Relaxed structures: Pmn21 Cu2MgSiS4(010) on I-42m Zr3GeO8(103)

2 cells of Cu2MgSiS4(010) on 2 of Zr3GeO8(103), with [10-1] along [3-1-1]; the film is strained by +4.2% and −4.8% in the plane and +0.1% along its normal. The learned potential PET-MAD placed the film on the substrate, for up to three pairs of terminations. DFT then relaxed up to 6 Å on each side of the interface, with the rest of the substrate held and the rest of the film rigid, and the same atoms of each slab alone.

The interface (24 Cu, 14 Ge, 12 Mg, 112 O, 48 S, 12 Si and 42 Zr atoms), relaxed in r2SCAN+rVV10:
264
Lattice="2.5044 9.1527 0 -10.0177 0 0 0 0 51.84" pbc="T T F"
O -6.207 2.054 6.623
O -1.198 2.054 6.623
O -3.372 8.246 7.043
O 1.637 8.246 7.043
O -6.733 4.545 7.174
O -1.724 4.545 7.174
Ge -5.344 0.73 7.292
Ge -0.335 0.73 7.292
O -5.871 7.387 7.264
O -0.862 7.387 7.264
Zr -7.442 6.287 7.712
Zr -2.433 6.287 7.712
O -8.724 1.075 7.856
O -3.716 1.075 7.856
Zr -7.372 2.912 8.132
Zr -2.363 2.912 8.132
O -3.859 4.529 8.319
O 1.15 4.529 8.319
Zr -5.043 8.286 8.761
Zr -0.034 8.286 8.761
O -6.293 0.906 8.925
O -1.284 0.906 8.925
O -3.573 6.98 9.312
O 1.435 6.98 9.312
O -6.164 6.138 9.512
O -1.155 6.138 9.512
Ge -4.954 4.817 9.649
Ge 0.055 4.817 9.649
O -6.017 3.383 9.764
O -1.008 3.383 9.764
O -8.417 2.551 10.15
O -3.408 2.551 10.15
O -6.497 8.637 10.213
O -1.488 8.637 10.213
Zr -4.963 1.278 10.493
Zr 0.046 1.278 10.493
O -3.961 5.133 11.095
O 1.048 5.133 11.095
Zr -7.538 6.908 11.142
Zr -2.529 6.908 11.142
O -3.859 8.67 11.25
O 1.149 8.67 11.25
Zr -7.536 3.353 11.823
Zr -2.527 3.353 11.823
O -6.543 5.135 11.935
O -1.535 5.135 11.935
O -5.994 1.999 12.064
O -0.986 1.999 12.064
O -8.582 1.216 12.402
O -3.573 1.216 12.402
Ge -5.009 8.956 12.561
Ge 0 8.956 12.561
O -6.078 7.543 12.72
O -1.069 7.543 12.72
O -3.49 6.76 13.058
O 1.519 6.76 13.058
O -4.023 3.617 13.19
O 0.986 3.617 13.19
Zr -5.009 5.407 13.276
Zr 0 5.407 13.276
O -6.444 0.145 13.941
O -1.435 0.145 13.941
Zr -5.009 1.859 13.991
Zr 0 1.859 13.991
O -6.444 3.572 14.042
O -1.435 3.572 14.042
Zr -7.513 7.463 14.707
Zr -2.504 7.463 14.707
O -9.032 0.101 14.793
O -4.023 0.101 14.793
O -5.994 6.111 14.925
O -0.985 6.111 14.925
O -3.573 5.327 15.263
O 1.435 5.327 15.263
Ge -7.513 3.915 15.422
Ge -2.504 3.915 15.422
O -8.582 2.502 15.58
O -3.573 2.502 15.58
O -5.994 1.719 15.918
O -0.986 1.719 15.918
Zr -7.513 0.366 16.137
Zr -2.504 0.366 16.137
O -4.023 7.729 16.051
O 0.986 7.729 16.051
O -6.444 4.257 16.801
O -1.435 4.257 16.801
Zr -5.009 5.971 16.852
Zr 0 5.971 16.852
O -6.444 7.684 16.903
O -1.435 7.684 16.903
Zr -5.009 2.422 17.567
Zr 0 2.422 17.567
O -4.023 4.212 17.653
O 0.986 4.212 17.653
O -8.499 1.07 17.785
O -3.49 1.07 17.785
O -6.078 0.286 18.124
O -1.069 0.286 18.124
Ge -7.513 8.026 18.282
Ge -2.504 8.026 18.282
O -3.573 6.614 18.441
O 1.435 6.614 18.441
O -5.994 5.83 18.779
O -0.986 5.83 18.779
O -6.528 2.688 18.911
O -1.519 2.688 18.911
Zr -7.513 4.478 18.997
Zr -2.504 4.478 18.997
Zr -7.513 0.929 19.713
Zr -2.504 0.929 19.713
O -6.444 8.369 19.662
O -1.435 8.369 19.662
O -8.949 2.643 19.763
O -3.94 2.643 19.763
Zr -5.009 6.534 20.428
Zr 0 6.534 20.428
O -4.023 8.324 20.514
O 0.986 8.324 20.514
O -8.499 5.181 20.646
O -3.49 5.181 20.646
O -1.065 4.344 21.027
O -6.072 4.434 21.002
Ge -5.023 3.005 21.122
Ge 0.046 2.967 21.176
O -6.106 1.623 21.296
O -1.059 1.572 21.303
O -3.514 0.812 21.549
O -8.493 0.814 21.654
O -1.54 6.74 21.742
O -6.563 6.825 21.756
Zr -2.458 8.543 21.778
Zr -7.488 8.627 21.867
O -3.916 3.239 22.507
O -8.877 3.326 22.521
Zr -2.509 4.971 22.586
Zr -7.59 5.077 22.601
O -3.972 6.703 22.55
O 1.016 6.694 22.775
Zr -2.517 1.459 23.178
O -5.935 0.118 23.394
Zr -7.464 1.564 23.352
O -6.512 3.4 23.395
O -0.934 0.234 23.549
O -1.469 3.196 23.513
O -0.981 8.571 23.666
O -5.997 8.61 23.817
Ge -4.971 7.18 23.913
O -1.084 5.65 24.183
O -6.216 5.935 24.174
Ge -0.031 7.142 24.241
O -3.538 4.867 24.453
O -8.9 1.833 24.749
O -3.698 1.76 24.798
Zr -5.04 3.375 24.756
O -8.551 4.759 24.886
Zr -0.156 3.458 25.036
Zr -4.929 0.066 25.244
O -3.83 7.429 25.223
O -6.183 1.656 25.338
Zr -9.936 0.071 25.394
O 1.341 7.43 25.355
Zr -2.466 5.902 25.863
O -1.247 7.476 25.852
Zr -7.256 5.868 25.995
O -0.909 1.624 26.151
O -5.69 4.474 26.267
O -1.646 4.167 26.357
O -6.487 7.771 26.541
Mg -1.761 2.681 27.666
S -3.487 0.924 27.754
S 0.554 3.452 28.023
S -3.484 8.1 27.955
Cu -5.411 4.053 28.233
Mg -5.811 7.659 28.479
Cu 0.55 8.688 28.545
S -7.066 5.602 28.575
Cu -8.494 1.609 28.78
Cu -2.472 6.296 28.769
S -6.398 2.152 28.986
S -0.286 6.676 28.995
Si -5.074 0.507 29.109
S -3.439 4.373 29.203
S -9.945 0.045 29.287
Si 1.059 5.036 29.288
S -4.749 0.027 31.141
S -5.25 6.773 31.112
S -1.571 2.184 31.214
Si -3.96 5.087 31.203
Mg -7.001 2.76 31.308
S -8.643 4.603 31.317
Si -0.245 0.589 31.369
Mg -0.693 7.292 31.371
Cu -3.542 1.7 32.21
Cu -0.616 3.942 32.245
Cu -7.211 6.262 32.172
Cu -4.233 8.521 32.166
S -8.362 0.966 32.303
S -4.896 3.517 32.312
S -2.164 5.569 32.292
S 1.417 8.054 32.358
S -3.349 0.99 34.391
S 0.101 3.489 34.376
S -7.106 5.566 34.391
S -3.655 8.065 34.376
Cu -8.636 1.625 34.501
Cu -5.466 3.997 34.499
Cu -2.374 6.202 34.501
Cu 0.795 8.573 34.499
S -6.536 2.143 35.289
S -0.275 6.72 35.289
Si -5.181 0.508 35.397
Si 1.08 5.085 35.397
Mg -1.993 2.741 35.493
Mg -5.75 7.317 35.493
S -9.831 0.025 35.629
S -3.57 4.601 35.629
S -4.822 0.024 37.449
S -8.579 4.6 37.449
Mg -7.002 2.739 37.591
Mg -0.741 7.316 37.591
Si -0.174 0.508 37.681
Si -3.93 5.084 37.681
S -1.528 2.142 37.793
S -5.284 6.718 37.793
Cu -3.628 1.621 38.582
Cu -0.46 4.001 38.581
Cu -7.385 6.198 38.582
Cu -4.216 8.577 38.581
S -8.363 0.99 38.691
S -4.906 3.487 38.705
S -2.101 5.567 38.691
S 1.355 8.063 38.705
S 0.113 3.463 40.74
S -3.644 8.039 40.74
S -3.341 0.975 40.758
S -7.097 5.552 40.758
Cu -8.615 1.592 40.908
Cu -5.423 4.018 40.905
Cu -2.354 6.168 40.908
Cu 0.838 8.594 40.905
S -6.525 2.148 41.65
S -0.264 6.725 41.65
Si -5.187 0.502 41.742
Si 1.074 5.079 41.742
Mg -1.978 2.717 41.871
Mg -5.734 7.293 41.871
S -9.814 0.02 42.041
S -3.552 4.596 42.041
S -8.562 4.565 43.791
S -2.3 9.141 43.791
Mg -6.963 2.672 44.005
Mg -0.702 7.248 44.005
Si -0.17 0.478 44.132
Si -3.926 5.055 44.132
S -1.51 2.154 44.214
S -5.266 6.73 44.214
Cu -3.695 1.829 44.406
Cu -0.648 4.22 44.416
Cu -7.451 6.405 44.406
Cu -4.405 8.796 44.416
S -8.422 1.048 45.186
S -4.932 3.499 45.169
S -2.161 5.624 45.186
S 1.329 8.075 45.169

The strained slab of Pmn21 Cu2MgSiS4(010) alone (24 Cu, 12 Mg, 48 S and 12 Si atoms), relaxed in r2SCAN+rVV10:
96
Lattice="2.5044 9.1527 0 -10.0177 0 0 0 0 30.72" pbc="T T F"
S -3.444 0.997 6.716
S 0.034 3.446 6.731
S -7.2 5.573 6.716
S -3.722 8.022 6.731
Cu -8.723 1.78 7.467
Cu -5.681 4.155 7.453
Cu -2.462 6.356 7.467
Cu 0.58 8.731 7.453
S -6.551 2.109 7.688
S -0.29 6.686 7.688
Si -5.211 0.421 7.768
Si 1.05 4.997 7.768
Mg -1.993 2.615 7.89
Mg -5.749 7.191 7.89
S -3.582 4.52 8.094
S -7.338 9.097 8.094
S -8.602 4.548 9.854
S -2.341 9.124 9.854
Mg -7.025 2.668 10.031
Mg -0.764 7.244 10.031
Si -0.211 0.445 10.154
S -1.55 2.092 10.239
Si -3.968 5.021 10.154
S -5.306 6.668 10.239
Cu -3.638 1.551 10.996
Cu -0.464 3.962 10.998
Cu -7.395 6.128 10.996
Cu -4.22 8.538 10.998
S -8.389 0.925 11.139
S -2.128 5.501 11.139
S -4.932 3.409 11.154
S 1.329 7.985 11.154
S -3.385 0.936 13.21
S 0.066 3.434 13.195
S -7.141 5.512 13.21
S -3.691 8.011 13.195
Cu -8.671 1.571 13.32
Cu -5.501 3.942 13.319
Cu -2.41 6.147 13.32
Cu 0.759 8.519 13.319
S -6.572 2.089 14.109
S -0.31 6.666 14.109
Si -5.216 0.454 14.216
Si 1.045 5.03 14.216
Mg -2.028 2.687 14.312
Mg -5.785 7.263 14.312
S -3.605 4.547 14.448
S -7.362 9.123 14.448
S -8.614 4.546 16.268
S -2.353 9.122 16.268
Mg -7.037 2.685 16.41
Mg -0.776 7.261 16.41
Si -0.209 0.453 16.501
Si -3.966 5.03 16.501
S -1.563 2.088 16.613
S -5.32 6.664 16.613
Cu -3.664 1.567 17.402
Cu -0.495 3.947 17.401
Cu -7.42 6.143 17.402
Cu -4.252 8.523 17.401
S -8.398 0.936 17.511
S -4.941 3.432 17.524
S -2.137 5.513 17.511
S 1.32 8.009 17.524
S -3.376 0.921 19.578
S 0.078 3.409 19.559
S -7.133 5.498 19.578
S -3.679 7.985 19.559
Cu -8.65 1.538 19.727
Cu -5.458 3.963 19.724
Cu -2.389 6.114 19.727
Cu 0.803 8.54 19.724
S -6.56 2.094 20.469
S -0.299 6.671 20.469
Si -5.222 0.448 20.561
Si 1.039 5.025 20.561
Mg -2.013 2.663 20.691
Mg -5.769 7.239 20.691
S -3.588 4.542 20.861
S -7.344 9.118 20.861
S -8.597 4.511 22.61
S -2.336 9.087 22.61
Mg -6.998 2.618 22.824
Mg -0.737 7.194 22.824
Si -0.205 0.424 22.951
S -1.545 2.1 23.033
Si -3.962 5.001 22.951
S -5.302 6.676 23.033
Cu -3.73 1.774 23.225
Cu -0.684 4.165 23.235
Cu -7.487 6.351 23.225
Cu -4.441 8.742 23.235
S -8.457 0.993 24.006
S -4.968 3.445 23.989
S -2.196 5.57 24.006
S 1.294 8.021 23.989

The interface (24 Cu, 14 Ge, 12 Mg, 112 O, 48 S, 12 Si and 42 Zr atoms), relaxed in r2SCAN+rVV10:
264
Lattice="2.5044 9.1527 0 -10.0177 0 0 0 0 51.84" pbc="T T F"
O -6.808 0.07 6.607
O -1.799 0.07 6.607
O -6.119 3.359 6.588
O -1.11 3.359 6.588
Zr -7.375 1.903 7.153
Zr -2.366 1.903 7.153
O -6.349 6.215 7.641
O -1.34 6.215 7.641
O -8.972 0.418 7.755
O -3.963 0.418 7.755
Zr -5.119 7.798 7.832
Zr -0.11 7.798 7.832
Zr -5.231 4.389 8.074
Zr -0.222 4.389 8.074
O -3.937 6.036 8.2
O 1.072 6.036 8.2
O -8.618 3.064 8.332
O -3.609 3.064 8.332
O -6.273 1.914 8.868
O -1.264 1.914 8.868
Ge -5.031 0.636 9.118
Ge -0.022 0.636 9.118
O -3.626 8.404 9.271
O 1.383 8.404 9.271
O -6.508 4.461 9.624
O -1.499 4.461 9.624
Zr -7.539 6.26 9.647
Zr -2.53 6.26 9.647
O -6.103 7.789 9.675
O -1.094 7.789 9.675
O -9.069 1.229 10.45
O -4.06 1.229 10.45
Zr -7.586 2.815 10.484
Zr -2.577 2.815 10.484
O -3.882 4.55 10.549
O 1.127 4.55 10.549
O -6.584 1.032 11.312
O -1.575 1.032 11.312
Zr -4.951 8.338 11.279
Zr 0.058 8.338 11.279
O -3.437 7.016 11.403
O 1.572 7.016 11.403
O -6.04 6.244 11.755
O -1.031 6.244 11.755
Ge -4.994 4.836 11.911
Ge 0.015 4.836 11.911
O -6.078 3.432 12.067
O -1.069 3.432 12.067
O -8.499 2.648 12.405
O -3.49 2.648 12.405
O -6.528 8.658 12.537
O -1.519 8.658 12.537
Zr -5.009 1.296 12.623
Zr 0 1.296 12.623
O -3.94 5.187 13.288
O 1.069 5.187 13.288
Zr -7.513 6.9 13.338
Zr -2.504 6.9 13.338
O -3.94 8.613 13.389
O 1.069 8.613 13.389
Zr -7.513 3.352 14.053
Zr -2.504 3.352 14.053
O -6.528 5.142 14.14
O -1.519 5.142 14.14
O -5.994 1.999 14.272
O -0.986 1.999 14.272
O -8.582 1.216 14.61
O -3.573 1.216 14.61
Ge -5.009 8.956 14.769
Ge 0 8.956 14.769
O -6.078 7.543 14.927
O -1.069 7.543 14.927
O -3.49 6.76 15.265
O 1.519 6.76 15.265
O -4.023 3.617 15.398
O 0.986 3.617 15.398
Zr -5.009 5.407 15.484
Zr 0 5.407 15.484
O -6.444 0.145 16.148
O -1.435 0.145 16.148
Zr -5.009 1.859 16.199
Zr 0 1.859 16.199
O -6.444 3.572 16.25
O -1.435 3.572 16.25
Zr -7.513 7.463 16.914
Zr -2.504 7.463 16.914
O -9.032 0.101 17
O -4.023 0.101 17
O -5.994 6.111 17.132
O -0.985 6.111 17.132
O -3.573 5.327 17.471
O 1.435 5.327 17.471
Ge -7.513 3.915 17.629
Ge -2.504 3.915 17.629
O -8.582 2.502 17.788
O -3.573 2.502 17.788
O -5.994 1.719 18.126
O -0.986 1.719 18.126
Zr -7.513 0.366 18.344
Zr -2.504 0.366 18.344
O -4.023 7.729 18.258
O 0.986 7.729 18.258
O -6.444 4.257 19.009
O -1.435 4.257 19.009
Zr -5.009 5.971 19.059
Zr 0 5.971 19.059
O -6.444 7.684 19.11
O -1.435 7.684 19.11
Zr -5.009 2.422 19.775
Zr 0 2.422 19.775
O -4.023 4.212 19.861
O 0.986 4.212 19.861
O -8.499 1.07 19.993
O -3.49 1.07 19.993
O -6.078 0.286 20.331
O -1.069 0.286 20.331
Ge -7.513 8.026 20.49
Ge -2.504 8.026 20.49
O -3.573 6.614 20.648
O 1.435 6.614 20.648
O -0.994 5.821 20.947
O -5.983 5.8 21.016
O -1.556 2.676 21.074
O -6.497 2.692 21.152
Zr -7.532 4.462 21.233
Zr -2.51 4.462 21.198
O -6.392 8.355 21.818
Zr -7.522 0.95 21.88
Zr -2.497 0.892 21.941
O -8.948 2.716 21.933
O -1.42 8.319 21.863
O -3.923 2.638 22.017
Zr 0.055 6.49 22.526
Zr -5.024 6.569 22.64
O 0.996 8.256 22.812
O -4.011 8.366 22.806
O -8.432 5.245 22.891
O -3.451 5.227 22.875
O -0.996 4.412 23.147
O -6.037 4.378 23.285
O -1.017 1.555 23.398
Ge -4.94 2.996 23.422
Ge 0.072 2.981 23.414
O -6.073 1.621 23.623
O -8.517 0.937 23.695
O -3.484 0.755 23.874
O -6.524 6.865 23.974
O -1.27 6.831 24.123
Zr -7.454 8.724 24.122
Zr -2.538 8.622 24.225
O -8.755 3.263 24.695
Zr -2.439 4.814 24.737
O -3.912 3.29 24.808
Zr -7.351 4.978 24.911
O -3.763 6.883 24.984
Zr -7.413 1.551 25.34
O -1.454 3.207 25.37
O 1.149 6.367 25.385
Zr -2.412 1.505 25.459
O -1.021 0.175 25.648
Ge -0.451 6.837 25.811
O -5.946 8.778 25.778
O -5.833 0.347 25.896
O -6.706 3.256 26.058
O -5.89 5.689 26.142
Ge -5.13 7.235 26.067
O -1.048 8.42 26.168
O -1.609 5.689 26.429
Mg -2.309 8.851 27.623
Cu -5.549 3.144 27.709
S -3.53 1.768 27.876
S -0.691 3.49 28.234
S -4.633 7.872 28.215
S -7.589 5.883 28.376
Cu -2.178 5.176 28.496
Cu -8.427 0.529 28.658
Cu 0.92 7.385 28.852
S -0.566 0.19 28.989
S -4.342 4.677 28.957
Si -1.768 1.97 29.14
S -7.173 2.275 29.229
Si -5.713 6.263 29.268
S -1.182 7.032 29.355
Mg -8.755 4.08 29.476
S -5.498 0.144 31.232
S -2.267 2.268 31.187
Si -6.806 1.754 31.317
Mg -3.812 4.151 31.296
S -5.955 6.908 31.262
Mg -7.596 8.767 31.347
Si -0.69 6.473 31.383
S 0.651 4.83 31.653
Cu -3.57 0.682 32.269
S -8.682 1.363 32.341
Cu -0.356 2.877 32.276
Cu -7.219 5.279 32.281
Cu -4.016 7.583 32.289
S -5.93 3.418 32.356
S -2.495 5.928 32.391
S 0.308 8.047 32.415
S -3.733 1.368 34.465
S -0.923 3.446 34.45
S -7.49 5.944 34.465
S -4.679 8.022 34.45
Cu -8.465 0.733 34.575
Cu -5.373 2.938 34.573
Cu -2.204 5.309 34.575
Cu 0.888 7.514 34.573
S -0.546 0.214 35.364
S -4.303 4.791 35.364
Si -1.901 1.85 35.471
Si -5.658 6.426 35.471
Mg -8.846 4.193 35.567
Mg -2.585 8.77 35.567
S -7.27 2.333 35.703
S -1.009 6.91 35.703
S -2.26 2.334 37.523
S -6.017 6.91 37.523
Mg -3.837 4.195 37.665
Mg -7.594 8.771 37.665
Si -6.909 1.85 37.756
Si -0.648 6.427 37.756
S -5.555 0.216 37.867
S 0.706 4.792 37.867
Cu -3.454 0.737 38.657
Cu -0.362 2.933 38.656
Cu -7.211 5.313 38.657
Cu -4.118 7.51 38.656
S -8.738 1.368 38.765
S -5.934 3.448 38.779
S -2.477 5.944 38.765
S 0.328 8.024 38.779
S -3.742 1.383 40.833
S -0.935 3.472 40.814
S -7.498 5.959 40.833
S -4.691 8.048 40.814
Cu -8.485 0.766 40.982
Cu -5.416 2.917 40.979
Cu -2.224 5.343 40.982
Cu 0.845 7.493 40.979
S -0.558 0.21 41.724
S -4.314 4.786 41.724
Si -1.895 1.855 41.816
Si -5.652 6.432 41.816
Mg -8.862 4.217 41.946
Mg -2.601 8.794 41.946
S -7.287 2.338 42.115
S -1.026 6.915 42.115
S -2.278 2.369 43.865
S -6.034 6.946 43.865
Mg -3.876 4.263 44.079
Mg 2.385 8.839 44.079
Si -6.913 1.88 44.206
Si -0.652 6.456 44.206
S -5.573 0.204 44.288
S 0.688 4.78 44.288
Cu -3.388 0.53 44.48
Cu -0.173 2.715 44.49
Cu -7.144 5.106 44.48
Cu -3.93 7.291 44.49
S -5.907 3.435 45.244
S 0.354 8.012 45.244
S -8.678 1.31 45.261
S -2.417 5.887 45.261
